Relaxed structures: Pnma LaLuO3(100) on P-4m2 AlGaAs2(112) [zincblende (110)]

1 cell of LaLuO3(100) on 1 of AlGaAs2(112), with [001] along [1-10]; the film is strained by −2.2% and −3.5% in the plane and +2.4% along its normal. The learned potential PET-MAD placed the film on the substrate, for up to three pairs of terminations. DFT then relaxed up to 6 Å on each side of the interface, with the rest of the substrate held and the rest of the film rigid, and the same atoms of each slab alone.

The interface (11 Al, 22 As, 11 Ga, 14 La, 14 Lu and 42 O atoms), relaxed in r2SCAN+rVV10:
114
Lattice="5.6511 0 0 0 8.0066 0 0 0 56" pbc="T T F"
As 4.044 1.961 7.019
As 4.072 5.956 7.029
Ga 5.232 3.949 7.705
Al 5.232 7.971 7.694
Ga 2.84 1.949 9.178
Al 2.84 5.964 9.153
As 1.424 3.96 9.277
As 1.417 7.957 9.264
As 4.22 1.963 11.245
As 4.205 5.951 11.226
Al 5.641 3.962 11.273
Ga 5.63 7.954 11.271
Al 2.825 1.95 13.254
As 1.413 3.95 13.252
Ga 2.825 5.953 13.254
As 1.413 7.957 13.256
As 4.238 1.955 15.253
Ga 0 3.959 15.256
As 4.238 5.963 15.258
Al 0 7.962 15.256
Ga 2.825 1.965 17.257
As 1.413 3.969 17.259
Al 2.825 5.968 17.257
As 1.413 7.968 17.255
As 4.238 1.974 19.261
Al 0 3.974 19.259
As 4.238 5.973 19.257
Ga 0 7.977 19.259
Al 2.825 1.98 21.261
As 1.413 3.979 21.258
Ga 2.825 5.983 21.261
As 1.413 7.987 21.263
As 4.249 1.968 23.248
Ga 5.643 3.985 23.256
As 4.22 5.979 23.278
Al 0 7.966 23.26
Ga 2.819 1.981 25.226
As 1.403 3.971 25.256
Al 2.837 5.957 25.309
As 1.426 7.969 25.254
Ga 5.569 0.053 27.166
Al 5.62 3.876 27.229
As 4.033 1.979 27.325
As 4.167 5.949 27.362
O 0.831 0.15 28.825
O 0.835 3.803 28.77
Lu 2.777 0.04 29.737
Lu 2.775 3.915 29.75
La 0.08 5.992 29.974
O 2.335 5.981 30.164
La 5.62 1.968 30.268
O 3.297 1.976 30.352
O 4.44 4.393 31.089
O 4.441 7.573 31.094
O 1.595 0.32 31.581
O 1.586 3.629 31.569
La 2.875 5.984 32.512
O 5.011 1.976 32.637
Lu 5.598 3.969 32.935
Lu 5.6 7.991 32.938
La 2.726 1.976 32.985
O 0.59 5.979 33.061
O 3.866 4.472 34.074
O 3.867 7.488 34.077
O 1.059 0.469 34.694
O 1.059 3.484 34.693
O 3.482 1.976 35.589
La 5.537 5.98 35.551
Lu 2.798 3.979 35.899
Lu 2.797 7.98 35.899
La 0.058 1.976 36.246
O 2.111 5.98 36.21
O 4.534 4.474 37.104
O 4.537 7.486 37.104
O 1.711 0.468 37.745
O 1.709 3.484 37.744
O 4.936 1.977 38.639
La 2.882 5.98 38.603
Lu 5.622 3.978 38.949
Lu 5.622 7.981 38.948
La 2.71 1.976 39.297
O 0.656 5.98 39.261
O 3.885 4.473 40.155
O 3.883 7.487 40.154
O 1.059 0.469 40.795
O 1.059 3.484 40.794
O 3.482 1.976 41.69
La 5.537 5.98 41.652
Lu 2.798 3.979 41.999
Lu 2.797 7.98 41.999
La 0.058 1.976 42.347
O 2.111 5.98 42.311
O 4.534 4.474 43.205
O 4.537 7.486 43.204
O 1.711 0.468 43.846
O 1.709 3.484 43.844
La 2.876 5.98 44.661
O 4.935 1.977 44.776
Lu 5.636 3.983 45.075
Lu 5.637 7.977 45.074
O 0.666 5.98 45.401
La 2.671 1.976 45.451
O 3.824 4.425 46.204
O 3.825 7.534 46.203
O 1.12 0.479 46.883
O 1.118 3.474 46.882
O 3.29 1.977 47.949
La 5.629 5.982 47.884
Lu 2.918 4.082 48.055
Lu 2.921 7.879 48.056
La 5.575 1.979 48.402
O 2.136 5.98 48.53
O 4.827 4.117 48.993
O 4.829 7.845 48.993

The strained slab of Pnma LaLuO3(100) alone (14 La, 14 Lu and 42 O atoms), relaxed in r2SCAN+rVV10:
70
Lattice="5.6511 0 0 0 8.0066 0 0 0 33.6" pbc="T T F"
O 0.754 0.102 6.789
O 0.754 3.838 6.789
O 3.412 1.97 7.229
La 5.648 5.973 7.381
Lu 2.655 0.07 7.712
Lu 2.655 3.87 7.712
O 2.349 5.973 7.742
La 5.586 1.97 7.882
O 4.444 4.453 8.887
O 4.444 7.493 8.887
O 1.735 0.406 9.54
O 1.735 3.534 9.54
La 2.911 5.973 10.316
O 4.921 1.97 10.365
Lu 5.596 3.963 10.683
Lu 5.596 7.984 10.683
O 0.631 5.973 10.938
La 2.708 1.97 11.082
O 3.881 4.451 11.917
O 3.881 7.495 11.917
O 1.043 0.462 12.541
O 1.043 3.477 12.54
O 3.466 1.97 13.436
La 5.521 5.973 13.398
Lu 2.782 3.973 13.745
Lu 2.781 7.973 13.745
La 0.042 1.97 14.093
O 2.095 5.973 14.057
O 4.518 4.468 14.951
O 4.521 7.48 14.951
O 1.695 0.461 15.592
O 1.693 3.477 15.591
La 2.866 5.973 16.45
O 4.92 1.97 16.486
Lu 5.606 3.972 16.796
Lu 5.606 7.975 16.795
La 2.694 1.97 17.144
O 0.64 5.973 17.108
O 3.869 4.466 18.002
O 3.867 7.481 18.001
O 1.043 0.462 18.642
O 1.043 3.477 18.641
O 3.466 1.97 19.536
La 5.521 5.973 19.499
Lu 2.782 3.973 19.846
Lu 2.781 7.973 19.846
La 0.042 1.97 20.194
O 2.095 5.973 20.158
O 4.518 4.468 21.052
O 4.521 7.48 21.051
O 1.695 0.461 21.693
O 1.693 3.477 21.691
La 2.86 5.973 22.508
O 4.919 1.97 22.623
Lu 5.62 3.977 22.922
Lu 5.621 7.97 22.921
O 0.65 5.973 23.248
La 2.655 1.969 23.298
O 3.808 4.418 24.051
O 3.809 7.527 24.05
O 1.104 0.473 24.729
O 1.102 3.467 24.729
La 5.613 5.975 25.731
O 3.274 1.97 25.796
Lu 2.902 4.075 25.902
Lu 2.905 7.872 25.903
La 5.559 1.972 26.249
O 2.12 5.973 26.377
O 4.811 4.11 26.84
O 4.813 7.838 26.84
